Relaxed structures from a DFT study of interstitial H near the interface of amorphous Al2O3 on amorphous InGaZn4O7

They can include metastable forms and reference structures, such as a clean host or a free molecule. Learned potentials proposed many of the starting structures, and made any amorphous part.

A periodic cell (Al52Ga11HIn11O155Zn44, charge +1), relaxed in r2SCAN:
274
Lattice="11 0 0 0 11 0 0 0 25.5228" pbc="T T T"
Al 3.608 1.346 0.063
Zn 3.514 4.367 0.085
Zn 0.544 1.319 0.225
O 5.516 3.914 0.167
O 8.572 7.74 0.208
Al 10.695 4.572 0.359
Zn 2.237 6.981 0.4
Zn 5.077 8.698 0.382
Ga 6.632 0.492 0.521
Zn 10.538 7.92 0.474
O 6.963 9.707 0.586
In 7.707 5.774 0.845
O 3.204 8.846 0.791
O 5.998 7.119 1.302
O 2.987 5.603 1.449
Zn 8.629 2.248 1.473
O 3.96 1.878 1.71
O 10.435 1.543 1.858
O 6.867 1.351 2.129
O 7.796 3.944 2.114
O 10.847 4.473 2.149
O 0.87 7.604 2.107
In 7.751 8.458 2.131
In 5.703 3.186 2.299
Zn 4.479 6.514 2.382
Zn 1.351 5.701 2.61
O 8.632 6.581 2.636
Zn 2.378 8.902 2.656
Zn 10.759 10.879 2.832
O 9.551 9.355 2.942
O 1.695 10.681 3.014
Ga 3.057 0.953 3.071
Zn 0.35 2.771 3.183
O 4.897 4.883 3.327
Zn 10.517 7.711 3.596
O 3.817 7.9 3.616
O 6.95 9.577 3.648
In 8.973 4.79 3.716
O 2.179 2.442 3.807
O 4.414 10.983 3.83
Zn 6.312 0.622 3.875
O 5.502 2.517 4.394
O 1.978 5.462 4.456
Zn 5.273 8.947 4.468
Ga 8.654 10.016 4.599
O 10.236 3.344 4.736
In 3.445 3.84 4.693
O 10.289 0.153 4.802
Zn 5.752 5.754 4.853
O 0.946 8.367 4.882
O 9.998 6.274 5.036
Zn 2.631 7.3 5.093
O 7.579 5.022 5.315
Zn 0.987 10.303 5.334
O 7.676 0.43 5.355
O 6.362 7.392 5.579
Zn 4.312 0.527 5.711
O 8.961 8.608 5.737
In 0.42 4.816 5.775
Zn 9.459 1.571 5.929
Ga 8.134 6.869 5.931
O 4.671 4.665 6.109
O 2.464 0.249 6.189
In 6.466 3.236 6.202
O 5.081 9.766 6.217
O 1.889 3.584 6.666
In 10.754 7.923 6.65
O 3.293 7.734 6.842
Zn 6.665 10.807 6.928
O 5.417 1.462 7.042
Zn 1.569 1.66 7.048
O 8.221 2.459 7.146
Zn 5.396 8.17 7.275
O 0.617 6.152 7.45
O 0.778 9.532 7.42
Zn 2.864 9.604 7.412
O 10.744 1.499 7.586
O 8.803 6.929 7.731
Zn 4.708 5.118 7.996
O 6.271 4.034 8.224
Zn 2.392 6.794 8.234
O 6.785 9.595 8.422
Zn 9.737 2.875 8.544
Ga 2.011 3.845 8.535
O 5.626 6.755 8.545
Zn 4.268 1.192 8.586
Zn 0.078 10.859 8.639
Zn 7.027 2.347 8.799
O 2.597 2.127 8.9
Zn 7.316 5.622 8.879
O 3.881 10.305 8.925
Zn 10.272 5.724 8.961
O 3.146 5.134 9.145
In 8.382 8.514 9.201
O 8.817 4.477 9.333
O 0.425 4.007 9.417
O 9.552 10.159 9.688
O 2.352 7.758 9.839
O 5.721 1.392 9.938
O 8.594 2.05 10.07
Zn 5.716 10.225 10.07
O 10.431 7.171 10.24
O 1.19 10.982 10.252
O 7.543 7.064 10.432
Zn 5.538 7.28 10.404
In 2.865 9.619 10.693
Ga 8.585 0.381 10.819
In 2.161 1.709 10.988
Ga 1.078 7.283 11.045
Ga 8.443 3.686 11.104
Zn 3.476 5.119 11.233
O 4.781 8.845 11.247
O 6.619 3.917 11.328
O 7.219 10.324 11.314
Ga 5.429 2.484 11.382
Zn 0.43 4.406 11.379
Zn 10.814 10.011 11.416
O 3.726 3.198 11.529
Zn 8.991 6.948 11.749
O 3.501 0.324 11.812
O 9.624 4.947 11.83
O 4.948 6.145 11.947
O 1.707 5.789 12.033
O 1.205 8.824 12.043
O 9.785 0.431 12.197
O 0.735 2.671 12.164
O 9.411 8.65 12.646
Zn 6.48 5.308 12.761
O 8.456 2.65 12.869
Zn 4.742 7.847 12.981
Zn 7.755 9.584 13.015
O 5.649 1.627 13.114
Ga 10.187 1.998 13.137
Al 4.134 0.542 13.414
O 8.008 6.232 13.602
Zn 0.02 8.588 13.686
Zn 9.671 5.281 13.786
O 3.012 7.539 13.867
Zn 4.305 3.282 14.021
Al 2.001 6.084 14.01
Ga 7.113 2.43 14.1
Zn 1.578 2.686 14.144
O 6.35 8.322 14.095
O 2.714 4.439 14.214
O 0.215 6.668 14.216
O 3.206 1.673 14.29
O 6.181 4.079 14.319
O 4.233 9.987 14.323
O 0.209 1.248 14.418
O 10.51 3.72 14.386
O 7.213 10.646 14.587
O 1.239 9.623 14.837
Al 2.863 8.925 14.931
Al 7.581 7.313 14.96
Al 5.795 9.761 15.231
Al 0.364 10.995 15.553
O 7.792 1.898 15.753
O 9.058 7.815 15.835
Al 8.129 0.19 15.96
Al 5.886 4.778 16.041
O 4.346 5.709 15.987
O 1.819 6.029 15.981
Al 0.169 6.716 16.044
O 9.708 10.419 15.954
O 4.577 3.26 16.138
Al 10.739 3.769 16.105
Al 2.958 4.446 16.122
O 1.48 3.264 16.248
O 6.84 6.37 16.233
O 5.315 0.169 16.537
O 10.091 5.414 16.583
O 3.187 8.421 16.583
O 6.38 8.909 16.68
O 7.372 4.149 16.985
Al 9.722 8.964 16.967
O 0.894 0.527 17.065
Al 4.816 1.793 17.079
O 0.323 8.194 17.069
O 9.837 2.854 17.242
Al 3.49 6.513 17.373
Al 1.596 2.001 17.512
Al 7.94 2.525 17.521
Al 8.514 5.385 17.519
O 7.727 0.036 17.713
Al 6.414 7.469 17.779
Al 1.914 8.659 17.812
O 3.266 1.542 17.925
O 3.058 4.743 17.909
Al 6.068 10.261 17.95
O 6.138 2.328 18.201
O 5.007 6.574 18.412
O 7.767 6.612 18.578
O 2.411 7.208 18.622
O 9.448 9.419 18.672
O 2.195 10.032 18.841
O 1.076 2.942 18.915
O 5.966 8.839 19.049
O 8.763 1.907 19.105
Al 10.173 3.076 19.092
O 9.149 4.577 19.085
Al 8.92 0.141 19.231
Al 3.295 0.353 19.237
O 5.053 0.121 19.323
Al 2.481 4.181 19.439
Al 5.712 3.11 19.705
O 3.91 3.123 20.079
O 6.428 4.707 20.06
O 1.133 5.289 20.071
Al 8.162 5.611 20.147
Al 5.17 5.956 20.051
Al 9.967 8.482 20.065
O 0.695 8.398 20.159
O 10.649 0.241 20.271
Al 2.005 6.965 20.326
Al 1.159 10.132 20.417
O 9.328 6.957 20.495
Al 4.987 8.696 20.513
O 3.565 5.606 20.647
O 7.735 10.819 20.557
O 2.419 0.426 20.788
Al 6.08 0.36 20.838
O 10.516 3.029 20.943
O 3.275 8.367 20.975
O 5.864 2.079 21.136
O 5.827 7.214 21.146
Al 0.578 4.344 21.417
Al 10.73 1.426 21.664
O 9.47 9.163 21.652
O 5.293 9.991 21.659
Al 4.196 2.642 21.821
O 2.199 3.743 22.05
O 8.326 5.527 22.072
O 1.818 6.647 22.146
Al 9.02 7.273 22.211
Al 8.386 10.495 22.222
O 0.931 10.054 22.366
O 9.229 1.127 22.542
Al 3.273 5.348 22.501
Al 2.328 0.316 22.58
Al 2.931 8.094 22.744
O 3.94 1.154 22.767
O 4.704 4.08 22.804
O 1.051 1.614 22.938
O 6.822 0.339 23.007
O 10.799 4.794 22.966
Al 5.912 7.353 22.97
O 7.619 7.855 23.066
O 4.194 6.863 23.154
Al 8.999 4.546 23.333
O 10.425 7.483 23.293
O 7.551 3.376 23.429
Al 10.595 9.301 23.383
Al 5.051 10.601 23.375
O 3.239 9.856 23.493
Al 7.902 1.645 23.579
Al 0.821 6.359 23.675
Al 1.639 3.253 23.776
O 8.93 9.929 23.896
Al 6.009 4.119 23.988
O 2.278 5.09 24.09
O 5.743 8.893 24.073
O 6.341 5.913 24.246
O 1.928 7.867 24.244
Al 7.692 8.861 24.575
O 3.023 2.733 24.762
H 5.673 6.13 24.921
Al 2.109 9.576 25.022
O 5.038 0.417 25.091
O 0.391 3.151 25.115
O 9.071 4.744 25.123
O 0.281 9.547 25.093
O 8.017 1.463 25.303
O 0.339 6.144 25.443
O 2.166 0.323 25.517

A periodic cell (Al52Ga11HIn11O155Zn44, net moment 1 μB), relaxed in r2SCAN:
274
Lattice="11 0 0 0 11 0 0 0 25.5228" pbc="T T T"
Al 3.596 1.318 0.036
Zn 3.522 4.343 0.074
H 5.305 6.55 0.131
Zn 0.541 1.323 0.22
O 5.513 3.896 0.172
O 8.542 7.707 0.222
Al 10.657 4.565 0.343
Zn 4.981 8.891 0.325
Zn 2.214 6.968 0.41
Zn 10.522 7.895 0.433
Ga 6.621 0.448 0.524
O 6.911 9.64 0.62
In 7.519 5.68 0.669
O 3.133 8.87 0.789
O 5.561 6.993 0.964
O 2.891 5.534 1.442
Zn 8.623 2.199 1.463
O 3.95 1.845 1.683
O 10.435 1.525 1.844
O 6.853 1.297 2.125
O 7.777 3.855 2.054
O 10.752 4.501 2.14
O 0.87 7.6 2.106
In 7.863 8.474 2.141
In 5.695 3.15 2.297
Zn 4.317 6.454 2.43
Zn 1.285 5.671 2.615
O 7.959 6.461 2.597
Zn 2.394 8.917 2.66
Zn 10.773 10.895 2.847
O 9.615 9.313 2.985
O 1.701 10.68 3.04
Ga 3.061 0.963 3.076
Zn 0.314 2.783 3.184
O 4.892 4.864 3.319
In 8.883 4.806 3.624
O 3.833 7.909 3.617
O 7.002 9.574 3.65
Zn 10.676 7.78 3.678
O 2.163 2.459 3.78
O 4.425 10.967 3.805
Zn 6.332 0.605 3.877
O 5.487 2.493 4.406
O 1.958 5.493 4.453
Zn 5.308 8.955 4.473
Ga 8.68 10.027 4.642
O 10.185 3.356 4.715
In 3.42 3.855 4.715
O 10.303 0.163 4.808
Zn 5.798 5.767 4.804
O 9.936 6.319 4.862
O 1.014 8.41 4.962
Zn 2.668 7.289 5.121
O 7.593 5.012 5.326
Zn 1.034 10.364 5.34
O 7.686 0.44 5.367
O 6.393 7.409 5.571
Zn 4.359 0.592 5.674
In 0.361 4.846 5.744
O 8.991 8.646 5.812
Zn 9.468 1.629 5.902
Ga 8.171 6.877 5.903
O 4.689 4.702 6.089
O 2.514 0.312 6.176
In 6.475 3.262 6.199
O 5.073 9.791 6.217
O 1.886 3.625 6.648
In 10.789 8.015 6.726
O 3.336 7.745 6.859
Zn 6.668 10.828 6.94
Zn 1.575 1.7 7.025
O 5.441 1.482 7.061
O 8.224 2.47 7.154
Zn 5.434 8.173 7.261
O 0.607 6.195 7.415
O 0.851 9.607 7.449
Zn 2.951 9.646 7.372
O 10.756 1.531 7.579
O 8.803 6.905 7.725
Zn 4.711 5.143 7.974
O 6.264 4.043 8.232
Zn 2.399 6.813 8.229
O 6.786 9.598 8.421
Zn 9.731 2.901 8.526
Ga 2.01 3.872 8.518
O 5.639 6.766 8.549
Zn 4.268 1.223 8.584
Zn 0.092 10.912 8.652
Zn 7.024 2.351 8.791
O 2.601 2.159 8.91
Zn 7.321 5.63 8.858
Zn 10.271 5.736 8.937
O 3.9 10.334 8.938
O 3.154 5.15 9.144
In 8.389 8.516 9.181
O 8.816 4.49 9.344
O 0.43 4.042 9.412
O 9.562 10.166 9.684
O 2.361 7.763 9.845
O 5.723 1.404 9.945
O 8.601 2.058 10.071
Zn 5.717 10.236 10.068
O 10.442 7.174 10.235
O 1.193 0.004 10.273
O 7.552 7.082 10.435
Zn 5.55 7.293 10.404
In 2.866 9.633 10.682
Ga 8.588 0.386 10.812
In 2.175 1.729 10.992
Ga 1.086 7.285 11.046
Ga 8.449 3.695 11.1
Zn 3.485 5.131 11.213
O 4.779 8.852 11.249
O 6.628 3.92 11.343
O 7.218 10.337 11.317
Ga 5.441 2.488 11.389
Zn 0.433 4.416 11.371
Zn 10.815 10.014 11.413
O 3.743 3.213 11.569
Zn 9.001 6.951 11.74
O 3.507 0.332 11.814
O 9.63 4.955 11.838
O 4.953 6.152 11.947
O 1.715 5.794 12.043
O 1.207 8.827 12.045
O 9.781 0.429 12.201
O 0.737 2.68 12.166
O 9.414 8.647 12.653
Zn 6.486 5.316 12.761
O 8.463 2.658 12.878
Zn 4.736 7.853 12.975
Zn 7.756 9.582 13.009
O 5.657 1.622 13.123
Ga 10.191 1.997 13.131
Al 4.137 0.543 13.416
O 8.011 6.232 13.612
Zn 0.026 8.588 13.685
Zn 9.675 5.285 13.79
O 3.015 7.538 13.878
Zn 4.299 3.288 13.992
Al 2.006 6.082 14.011
Ga 7.116 2.434 14.103
Zn 1.577 2.688 14.144
O 6.342 8.317 14.096
O 2.713 4.438 14.225
O 0.225 6.672 14.232
O 3.207 1.674 14.29
O 6.177 4.078 14.317
O 4.23 9.987 14.324
O 0.208 1.251 14.419
O 10.523 3.728 14.389
O 7.216 10.627 14.594
O 1.241 9.626 14.838
Al 2.863 8.927 14.937
Al 7.571 7.311 14.964
Al 5.79 9.754 15.233
Al 0.366 10.998 15.553
O 7.794 1.887 15.754
O 9.033 7.824 15.849
Al 8.128 0.179 15.963
Al 5.885 4.769 16.037
O 4.346 5.699 16.001
O 1.832 6.021 15.998
O 9.713 10.42 15.956
O 4.579 3.251 16.135
Al 10.747 3.768 16.107
Al 2.967 4.429 16.131
Al 0.189 6.708 16.056
O 6.832 6.362 16.233
O 1.484 3.258 16.254
O 5.319 0.16 16.532
O 10.096 5.416 16.583
O 3.183 8.423 16.588
O 6.341 8.89 16.688
O 7.38 4.144 16.968
Al 9.724 8.963 16.968
O 0.897 0.525 17.066
Al 4.819 1.782 17.075
O 0.324 8.191 17.069
O 9.842 2.849 17.237
Al 3.482 6.494 17.385
Al 1.6 1.996 17.52
Al 7.945 2.526 17.513
Al 8.514 5.383 17.509
O 7.724 0.004 17.712
Al 6.401 7.454 17.787
Al 1.915 8.655 17.82
O 3.27 1.531 17.923
O 3.06 4.722 17.922
Al 6.06 10.24 17.953
O 6.145 2.322 18.187
O 4.997 6.564 18.428
O 7.757 6.597 18.572
O 2.399 7.196 18.622
O 9.464 9.419 18.672
O 2.197 10.029 18.846
O 1.076 2.931 18.924
O 8.762 1.893 19.09
Al 10.174 3.066 19.09
O 9.15 4.569 19.07
O 5.975 8.822 19.07
Al 8.92 0.131 19.229
Al 3.304 0.346 19.241
O 5.063 0.124 19.3
Al 2.489 4.175 19.468
Al 5.713 3.084 19.699
O 6.428 4.677 20.041
O 3.914 3.087 20.088
O 1.117 5.282 20.069
Al 8.165 5.604 20.133
Al 5.169 5.92 20.061
Al 9.979 8.492 20.07
O 0.706 8.399 20.168
O 10.654 0.238 20.266
Al 2.003 6.952 20.33
Al 1.163 10.134 20.423
O 9.32 6.974 20.469
Al 5.017 8.633 20.547
O 3.553 5.565 20.634
O 7.74 10.798 20.553
Al 6.083 0.334 20.819
O 2.432 0.413 20.796
O 10.499 3.015 20.939
O 3.293 8.32 20.978
O 5.877 2.051 21.128
O 5.836 7.148 21.176
Al 0.556 4.336 21.415
O 5.283 9.98 21.632
Al 10.718 1.414 21.669
O 9.487 9.169 21.659
Al 4.226 2.609 21.828
O 2.176 3.738 22.038
O 8.355 5.5 22.011
O 1.818 6.625 22.143
Al 9.018 7.246 22.193
Al 8.367 10.47 22.231
O 0.922 10.06 22.372
O 9.219 1.099 22.544
Al 3.266 5.313 22.502
Al 2.324 0.307 22.59
O 3.948 1.127 22.776
O 4.694 4.057 22.797
Al 2.955 8.049 22.751
O 1.044 1.611 22.931
O 6.808 0.315 22.997
O 10.78 4.782 22.962
O 7.627 7.852 23.035
Al 5.951 7.198 23.051
O 4.194 6.808 23.164
Al 8.953 4.532 23.318
O 10.422 7.466 23.276
Al 5.053 10.559 23.347
O 7.533 3.344 23.408
Al 10.57 9.289 23.361
O 3.24 9.82 23.478
Al 7.881 1.626 23.571
Al 0.812 6.335 23.666
Al 1.63 3.248 23.772
O 8.903 9.904 23.908
Al 6.009 4.176 23.982
O 2.262 5.067 24.087
O 5.75 8.865 24.053
O 6.469 5.852 24.209
O 1.926 7.84 24.241
Al 7.664 8.819 24.563
O 3.025 2.712 24.739
Al 2.067 9.558 24.992
O 5.014 0.33 25.103
O 0.398 3.152 25.124
O 9.06 4.713 25.096
O 0.252 9.519 25.072
O 7.999 1.406 25.292
O 2.141 0.312 25.449
O 0.319 6.135 25.433

A periodic cell (Al52Ga11HIn11O155Zn44, net moment 1 μB), relaxed in r2SCAN:
274
Lattice="11 0 0 0 11 0 0 0 25.5228" pbc="T T T"
O 2.168 0.337 0.01
Al 3.619 1.355 0.062
Zn 3.527 4.357 0.092
O 5.493 3.906 0.151
O 8.551 7.745 0.161
Zn 0.55 1.337 0.271
Al 10.659 4.557 0.347
Zn 5.112 8.691 0.449
Ga 6.643 0.51 0.53
Zn 2.143 7.03 0.511
Zn 10.488 7.891 0.482
O 7.005 9.735 0.586
In 7.537 5.797 0.695
O 3.218 8.858 0.829
O 2.973 5.598 1.436
O 5.995 7.198 1.429
Zn 8.607 2.293 1.46
O 3.947 1.896 1.704
O 10.404 1.54 1.848
O 6.865 1.366 2.132
O 7.735 3.975 2.062
O 10.85 4.441 2.126
O 0.875 7.594 2.092
In 7.751 8.434 2.145
In 5.685 3.198 2.31
Zn 4.452 6.508 2.404
O 8.675 6.565 2.528
Zn 1.344 5.644 2.626
Zn 2.374 8.912 2.713
Zn 10.734 10.883 2.838
O 9.551 9.338 2.963
O 1.678 10.691 3.011
Ga 3.049 0.961 3.068
Zn 0.322 2.757 3.197
O 4.857 4.875 3.348
Zn 10.51 7.683 3.568
O 3.803 7.899 3.642
In 8.931 4.806 3.652
O 6.96 9.581 3.661
O 2.158 2.437 3.808
O 4.414 10.975 3.801
Zn 6.326 0.616 3.866
O 5.479 2.497 4.411
O 1.944 5.46 4.475
Zn 5.266 8.961 4.465
Ga 8.657 10.01 4.624
O 10.184 3.35 4.717
In 3.416 3.835 4.727
O 10.29 0.153 4.808
O 0.956 8.383 4.846
Zn 5.735 5.766 4.855
O 9.955 6.311 5.026
Zn 2.621 7.277 5.109
O 7.562 5.023 5.286
Zn 1.012 10.325 5.309
O 7.677 0.436 5.364
O 6.367 7.404 5.575
Zn 4.339 0.583 5.675
In 0.365 4.809 5.783
O 8.94 8.645 5.83
Zn 9.45 1.592 5.909
Ga 8.142 6.865 5.924
O 4.671 4.671 6.122
O 2.491 0.277 6.167
In 6.472 3.252 6.195
O 5.048 9.781 6.222
In 10.782 7.952 6.617
O 1.884 3.588 6.666
O 3.302 7.724 6.848
Zn 6.656 10.806 6.924
Zn 1.559 1.665 7.025
O 5.435 1.47 7.057
O 8.227 2.474 7.15
Zn 5.396 8.159 7.256
O 0.608 6.177 7.446
O 0.825 9.542 7.409
Zn 2.926 9.626 7.363
O 10.745 1.492 7.589
O 8.753 6.869 7.744
Zn 4.708 5.121 8.003
O 6.273 4.034 8.238
Zn 2.384 6.8 8.238
O 6.776 9.602 8.427
Zn 9.736 2.878 8.532
Ga 2.011 3.843 8.53
O 5.623 6.761 8.55
Zn 4.266 1.192 8.576
Zn 0.085 10.847 8.625
Zn 7.024 2.333 8.784
O 2.606 2.132 8.92
Zn 7.328 5.622 8.852
Zn 10.272 5.723 8.94
O 3.888 10.307 8.932
In 8.376 8.498 9.147
O 3.147 5.127 9.161
O 0.43 4.008 9.423
O 8.822 4.472 9.351
O 9.553 10.135 9.688
O 5.718 1.388 9.94
O 2.387 7.728 9.87
O 8.597 2.037 10.073
Zn 5.721 10.224 10.071
O 10.453 7.146 10.253
O 1.19 10.969 10.252
O 7.55 7.078 10.435
Zn 5.547 7.284 10.402
In 2.869 9.613 10.681
Ga 8.589 0.364 10.813
In 2.166 1.7 10.983
Ga 8.453 3.678 11.095
Ga 1.096 7.26 11.056
Zn 3.489 5.112 11.212
O 4.785 8.844 11.258
O 7.205 10.351 11.344
Ga 5.444 2.468 11.385
O 6.633 3.897 11.353
Zn 0.429 4.398 11.372
Zn 10.815 9.982 11.392
O 3.748 3.194 11.595
Zn 9.003 6.942 11.729
O 3.492 0.314 11.825
O 9.627 4.939 11.845
O 4.957 6.135 11.948
O 1.204 8.807 12.05
O 1.717 5.769 12.057
O 9.795 0.404 12.194
O 0.742 2.659 12.169
O 9.403 8.627 12.669
Zn 6.495 5.304 12.756
O 8.475 2.637 12.886
Zn 4.74 7.834 12.973
Zn 7.748 9.567 13.014
O 5.657 1.606 13.128
Ga 10.197 1.969 13.121
Al 4.133 0.533 13.421
O 8.011 6.216 13.624
Zn 0.024 8.576 13.683
Zn 9.679 5.279 13.789
O 3.018 7.523 13.874
Zn 4.301 3.278 13.958
Al 2.012 6.065 14.002
Ga 7.12 2.418 14.099
Zn 1.581 2.681 14.137
O 6.332 8.295 14.117
O 2.724 4.426 14.232
O 0.237 6.664 14.245
O 3.209 1.665 14.305
O 6.187 4.063 14.316
O 4.229 9.979 14.331
O 0.202 1.253 14.434
O 10.548 3.735 14.39
O 7.21 10.601 14.611
O 1.242 9.619 14.835
Al 2.863 8.916 14.925
Al 7.573 7.297 14.969
Al 5.781 9.732 15.248
Al 0.373 10.99 15.553
O 7.795 1.869 15.759
O 9.017 7.829 15.862
Al 8.127 0.161 15.968
Al 5.898 4.75 16.032
O 4.367 5.686 16.001
O 1.853 6.004 16.01
O 9.72 10.42 15.967
O 4.593 3.24 16.132
Al 10.76 3.769 16.105
Al 2.986 4.409 16.128
Al 0.215 6.691 16.064
O 1.495 3.247 16.261
O 6.859 6.343 16.256
O 5.312 0.144 16.556
O 10.104 5.416 16.594
O 3.193 8.408 16.573
O 6.318 8.873 16.712
O 7.391 4.133 16.971
Al 9.736 8.957 16.966
O 0.917 0.507 17.068
Al 4.835 1.777 17.071
O 0.334 8.184 17.061
O 9.851 2.851 17.234
Al 3.493 6.478 17.37
Al 1.618 1.98 17.515
Al 7.962 2.52 17.503
Al 8.504 5.398 17.499
O 7.719 10.98 17.719
Al 6.4 7.444 17.803
Al 1.93 8.644 17.805
O 3.293 1.541 17.94
O 3.078 4.699 17.927
Al 6.058 10.224 17.973
O 6.164 2.314 18.186
O 4.999 6.55 18.439
O 7.763 6.603 18.592
O 2.416 7.179 18.6
O 9.482 9.426 18.672
O 2.249 10.023 18.817
O 1.085 2.908 18.924
O 8.791 1.869 19.082
Al 10.18 3.07 19.075
O 9.149 4.57 19.073
O 5.972 8.806 19.1
Al 8.903 0.109 19.215
Al 3.344 0.34 19.238
O 5.096 0.119 19.342
Al 2.474 4.137 19.455
Al 5.745 3.091 19.689
O 1.113 5.275 20.045
O 3.945 3.106 20.115
O 6.434 4.691 20.055
Al 8.179 5.619 20.14
Al 5.162 5.919 20.075
O 0.727 8.384 20.079
Al 10.006 8.505 20.067
O 10.726 0.21 20.316
Al 1.996 6.929 20.29
Al 1.228 10.098 20.383
O 9.341 6.993 20.478
O 3.532 5.594 20.645
Al 5.001 8.649 20.571
O 7.767 10.77 20.571
O 2.474 0.379 20.789
Al 6.116 0.322 20.875
O 10.49 3.034 20.922
O 3.265 8.361 20.947
O 5.946 2.063 21.122
O 5.767 7.148 21.232
Al 0.504 4.377 21.406
Al 10.722 1.442 21.643
O 9.586 9.195 21.672
O 5.293 9.969 21.681
Al 4.331 2.618 21.833
O 2.099 3.755 22.03
O 8.338 5.556 22.028
O 1.769 6.674 22.121
Al 9.041 7.279 22.201
Al 8.427 10.473 22.245
O 1.156 9.761 22.349
Al 3.188 5.287 22.444
O 9.225 1.137 22.523
Al 2.406 0.307 22.571
Al 2.628 8.312 22.633
O 3.999 1.155 22.751
O 4.679 4.108 22.782
O 1.062 1.513 22.897
O 6.844 0.306 23.001
O 10.745 4.816 22.955
O 7.65 7.991 22.973
Al 6.016 7.271 23.064
O 4.14 6.887 23.161
Al 8.924 4.579 23.343
O 10.43 7.462 23.305
O 7.513 3.383 23.39
Al 10.631 9.261 23.392
Al 5.089 10.549 23.412
O 3.278 9.89 23.538
Al 7.888 1.664 23.561
Al 0.818 6.33 23.691
Al 1.63 3.226 23.759
O 8.993 9.948 23.912
Al 6.002 4.237 23.992
O 2.281 5.093 24.057
H 3.874 6.856 24.09
O 5.753 8.842 24.115
O 6.464 5.916 24.177
O 1.989 7.838 24.268
Al 7.715 8.899 24.574
O 3.02 2.725 24.73
O 5.047 0.411 25.095
O 0.377 3.143 25.072
O 9.047 4.734 25.118
O 0.321 9.509 25.082
Al 2.142 9.583 25.075
O 8.01 1.483 25.283
O 0.33 6.125 25.438
